Relaxed structures: Fm-3m TaC(100) on Pnnm PtGe2(101)

4 cells of TaC(100) on 1 of PtGe2(101), with [01-1] along [010]; the film is strained by +2.6% and −1.4% in the plane and +0.0% along its normal. The learned potential PET-MAD placed the film on the substrate, for up to three pairs of terminations. DFT then relaxed up to 6 Å on each side of the interface, with the rest of the substrate held and the rest of the film rigid, and the same atoms of each slab alone.

The strained slab of Fm-3m TaC(100) alone (24 C and 24 Ta atoms), relaxed in r2SCAN+rVV10:
48
Lattice="6.2158 0 0 0 6.4652 0 0 0 25.6" pbc="T T F"
C 3.102 2.658 7.169
C 6.21 2.658 7.169
C 3.102 5.89 7.169
C 6.21 5.89 7.169
Ta 1.548 1.042 7.369
Ta 4.656 1.042 7.369
Ta 1.548 4.274 7.369
Ta 4.656 4.274 7.369
C 1.548 1.041 9.435
C 4.655 1.041 9.435
C 1.548 4.274 9.435
C 4.655 4.274 9.435
Ta 3.102 2.658 9.49
Ta 6.209 2.658 9.49
Ta 3.102 5.89 9.49
Ta 6.209 5.89 9.49
Ta 1.548 1.043 11.648
Ta 4.655 1.043 11.648
Ta 1.548 4.276 11.648
Ta 4.655 4.276 11.648
C 3.102 2.66 11.701
C 6.209 2.66 11.701
C 3.102 5.892 11.701
C 6.209 5.892 11.701
C 1.548 1.042 13.907
C 4.656 1.042 13.907
Ta 3.102 2.658 13.907
Ta 6.21 2.658 13.907
C 1.548 4.274 13.907
C 4.656 4.274 13.907
Ta 3.102 5.891 13.907
Ta 6.21 5.891 13.907
Ta 1.549 1.041 16.076
Ta 4.657 1.041 16.076
Ta 1.549 4.273 16.076
Ta 4.657 4.273 16.076
C 3.103 2.658 16.152
C 6.211 2.658 16.152
C 3.103 5.89 16.152
C 6.211 5.89 16.152
Ta 3.106 2.66 18.207
Ta 6.214 2.66 18.207
Ta 3.106 5.893 18.207
Ta 6.214 5.893 18.207
C 1.552 1.042 18.423
C 4.66 1.042 18.423
C 1.552 4.275 18.423
C 4.66 4.275 18.423
